Relaxed crystal structures

SrNi2 (P6/mmm), relaxed in r2SCAN:
{"group": "P6/mmm", "cell": {"a": 3.941, "c": 4.413}, "sites": [["Sr", "1a", 0, 0, 0], ["Ni", "2d", "1/3", "2/3", 0.5]]}

BaNi2 (P21/m), relaxed in r2SCAN:
{"group": "P2_1/m", "cell": {"a": 4.594, "b": 4.091, "c": 9.055, "beta": 90.76}, "sites": [["Ba", "2e", 0.2392, 0.25, 0.2685], ["Ni", "2e", 0.1228, 0.25, 0.9562], ["Ni", "2e", 0.6276, 0.25, -0.0006]]}

BaNi2 (P6/mmm), relaxed in r2SCAN:
{"group": "P6/mmm", "cell": {"a": 4.01, "c": 4.658}, "sites": [["Ba", "1a", 0, 0, 0], ["Ni", "2d", "1/3", "2/3", 0.5]]}

LaNi2 (I41/amd), relaxed in r2SCAN:
{"group": "I4_1/amd", "origin": 1, "cell": {"a": 4.022, "c": 14.109}, "sites": [["La", "4a", 0, 0, 0], ["Ni", "8e", 0, 0, 0.4174]]}

AcNi2 (I41/amd), relaxed in r2SCAN:
{"group": "I4_1/amd", "origin": 1, "cell": {"a": 4.157, "c": 14.208}, "sites": [["Ac", "4a", 0, 0, 0], ["Ni", "8e", 0, 0, 0.4168]]}

SrNi2 (P4/nmm), relaxed in PBE:
{"group": "P4/nmm", "origin": 2, "cell": {"a": 4.251, "c": 6.939}, "sites": [["Sr", "2c", 0.25, 0.25, 0.6862], ["Ni", "2a", 0.75, 0.25, 0], ["Ni", "2c", 0.25, 0.25, 0.1571]]}

LaNi2 (I41/amd), relaxed in PBE:
{"group": "I4_1/amd", "origin": 1, "cell": {"a": 4.036, "c": 14.284}, "sites": [["La", "4a", 0, 0, 0], ["Ni", "8e", 0, 0, 0.4177]]}

LaNi2 (I4/mmm), relaxed in PBE:
{"group": "I4/mmm", "cell": {"a": 4.09, "c": 13.498}, "sites": [["La", "4e", 0, 0, 0.3458], ["Ni", "4c", 0, 0.5, 0], ["Ni", "4e", 0, 0, 0.1017]]}

LaNi2 (I4/mmm), relaxed in r2SCAN:
{"group": "I4/mmm", "cell": {"a": 4.047, "c": 13.576}, "sites": [["La", "4e", 0, 0, 0.3471], ["Ni", "4c", 0, 0.5, 0], ["Ni", "4e", 0, 0, 0.0987]]}

YNi2 (I4/mmm), relaxed in PBE:
{"group": "I4/mmm", "cell": {"a": 3.972, "c": 12.815}, "sites": [["Y", "4e", 0, 0, 0.3394], ["Ni", "4c", 0, 0.5, 0], ["Ni", "4e", 0, 0, 0.1089]]}

CeNi2 (I4/mmm), relaxed in PBE:
{"group": "I4/mmm", "cell": {"a": 3.871, "c": 13.601}, "sites": [["Ce", "4e", 0, 0, 0.3461], ["Ni", "4c", 0, 0.5, 0], ["Ni", "4e", 0, 0, 0.1204]]}

LaNi2 (Cmmm), relaxed in r2SCAN:
{"group": "Cmmm", "cell": {"a": 4.038, "b": 21.04, "c": 4.036}, "sites": [["La", "2a", 0, 0, 0], ["La", "4j", 0, 0.1672, 0.5], ["Ni", "4j", 0, 0.4453, 0.5], ["Ni", "4i", 0, 0.3898, 0], ["Ni", "4i", 0, 0.2788, 0]]}

YNi2 (I4/mmm), relaxed in r2SCAN:
{"group": "I4/mmm", "cell": {"a": 3.946, "c": 12.728}, "sites": [["Y", "4e", 0, 0, 0.3401], ["Ni", "4c", 0, 0.5, 0], ["Ni", "4e", 0, 0, 0.1066]]}
